Relaxed surfaces of MoN (P-6m2)

Miller indices refer to the conventional cell with roughly a = 2.9 Å, c = 2.9 Å. A slab's termination, or an adsorbate's site, needn't be the most stable one. Unless it was free, the lattice is the bulk crystal's, which may come from another functional.

A (0001) slab (6 Mo and 6 N atoms), relaxed in RPBE:
12
Lattice="2.8851 0 0 0 4.9972 0 0 0 23.1651" pbc="T T F"
N 1.443 4.108 7.594
Mo 0 4.969 8.724
Mo 1.443 2.549 8.767
N 0 1.667 10.168
N 1.443 4.182 10.205
Mo 0 0.015 11.589
Mo 1.443 2.513 11.576
N 0 1.684 12.96
N 1.443 4.165 12.997
Mo 0 0.051 14.398
Mo 1.443 2.47 14.441
N 0 1.61 15.571

A (0001) slab with H added as an adsorbate (1 H, 24 Mo and 24 N atoms), relaxed in RPBE with the first 28 atoms held:
49
Lattice="5.7702 4.9972 0 -5.7702 4.9972 0 0 0 23.1651" pbc="T T F"
N -4.328 4.108 6.344
N -1.443 4.108 6.344
N 1.443 4.108 6.344
N 4.328 4.108 6.344
Mo -1.443 2.549 7.517
Mo 1.443 2.549 7.517
Mo -2.885 4.969 7.474
Mo 0 4.969 7.474
Mo 2.885 4.969 7.474
Mo -1.443 7.546 7.517
Mo 1.443 7.546 7.517
Mo 0 9.966 7.474
N 0 1.667 8.918
N -2.885 6.664 8.918
N 0 6.664 8.918
N 2.885 6.664 8.918
N -4.328 4.182 8.955
N -1.443 4.182 8.955
N 1.443 4.182 8.955
N 4.328 4.182 8.955
Mo 0 0.015 10.339
Mo -1.443 2.513 10.326
Mo 1.443 2.513 10.326
Mo -2.885 5.012 10.339
Mo 0 5.012 10.339
Mo 2.885 5.012 10.339
Mo -1.443 7.51 10.326
Mo 1.443 7.51 10.326
N 0 1.684 11.742
N -2.872 6.676 11.708
N 0 6.681 11.707
N 2.873 6.676 11.708
N -4.321 4.153 11.76
N -1.445 4.17 11.751
N 1.445 4.17 11.751
N 4.321 4.153 11.76
Mo 0 0.017 13.123
Mo -2.892 5.048 13.145
Mo 0 5.042 13.149
Mo 2.892 5.048 13.144
Mo -1.456 2.487 13.164
Mo 1.456 2.487 13.164
Mo -1.449 7.467 13.188
Mo 1.449 7.467 13.188
N -2.892 6.615 14.318
N 0 6.624 14.32
N 2.893 6.615 14.318
N 0 1.662 14.41
H 0 1.605 15.432

A (0001) slab with H added as an adsorbate (1 H, 24 Mo and 24 N atoms), relaxed in RPBE with the first 28 atoms held:
49
Lattice="5.7702 4.9972 0 -5.7702 4.9972 0 0 0 23.1651" pbc="T T F"
N -4.328 4.108 6.344
N -1.443 4.108 6.344
N 1.443 4.108 6.344
N 4.328 4.108 6.344
Mo -1.443 2.549 7.517
Mo 1.443 2.549 7.517
Mo -2.885 4.969 7.474
Mo 0 4.969 7.474
Mo 2.885 4.969 7.474
Mo -1.443 7.546 7.517
Mo 1.443 7.546 7.517
Mo 0 9.966 7.474
N 0 1.667 8.918
N -2.885 6.664 8.918
N 0 6.664 8.918
N 2.885 6.664 8.918
N -4.328 4.182 8.955
N -1.443 4.182 8.955
N 1.443 4.182 8.955
N 4.328 4.182 8.955
Mo 0 0.015 10.339
Mo -1.443 2.513 10.326
Mo 1.443 2.513 10.326
Mo -2.885 5.012 10.339
Mo 0 5.012 10.339
Mo 2.885 5.012 10.339
Mo -1.443 7.51 10.326
Mo 1.443 7.51 10.326
N -0.002 1.684 11.712
N -4.328 4.166 11.735
N 1.443 4.155 11.739
N -2.884 6.681 11.712
N 0.001 6.675 11.705
N 2.884 6.675 11.704
N -1.439 4.165 11.753
N 4.324 4.165 11.753
Mo 0.002 5.047 13.146
Mo 2.882 5.047 13.146
Mo -0.016 0.054 13.155
Mo -1.439 2.466 13.184
Mo 1.442 2.468 13.191
Mo -2.87 5.051 13.155
Mo -1.447 7.464 13.184
Mo 1.442 7.459 13.203
H -4.328 4.275 14.233
N -0.011 1.639 14.321
N -2.875 6.636 14.321
N -0.009 6.596 14.323
N 2.893 6.596 14.323

A (0001) slab with N added as an adsorbate (24 Mo and 25 N atoms), relaxed in RPBE with the first 28 atoms held:
49
Lattice="5.7702 4.9972 0 -5.7702 4.9972 0 0 0 23.1651" pbc="T T F"
N -4.328 4.108 6.344
N -1.443 4.108 6.344
N 1.443 4.108 6.344
N 4.328 4.108 6.344
Mo -1.443 2.549 7.517
Mo 1.443 2.549 7.517
Mo -2.885 4.969 7.474
Mo 0 4.969 7.474
Mo 2.885 4.969 7.474
Mo -1.443 7.546 7.517
Mo 1.443 7.546 7.517
Mo 0 9.966 7.474
N 0 1.667 8.918
N -2.885 6.664 8.918
N 0 6.664 8.918
N 2.885 6.664 8.918
N -4.328 4.182 8.955
N -1.443 4.182 8.955
N 1.443 4.182 8.955
N 4.328 4.182 8.955
Mo 0 0.015 10.339
Mo -1.443 2.513 10.326
Mo 1.443 2.513 10.326
Mo -2.885 5.012 10.339
Mo 0 5.012 10.339
Mo 2.885 5.012 10.339
Mo -1.443 7.51 10.326
Mo 1.443 7.51 10.326
N 0.004 1.688 11.706
N -4.328 4.163 11.69
N 1.443 4.18 11.745
N -2.889 6.685 11.706
N -0.011 6.678 11.7
N 2.896 6.678 11.7
N -1.452 4.173 11.764
N 4.337 4.173 11.764
Mo -1.417 2.462 13.2
Mo 1.443 2.511 13.188
Mo -5.731 5.024 13.195
Mo -2.925 5.024 13.195
Mo -0.009 5.055 13.154
Mo 2.894 5.055 13.154
Mo -1.469 7.459 13.2
Mo 1.442 7.496 13.183
N -0.006 1.708 14.327
N -4.328 4.187 14.318
N -0.033 6.575 14.328
N 2.918 6.575 14.328
N -2.88 6.705 14.327
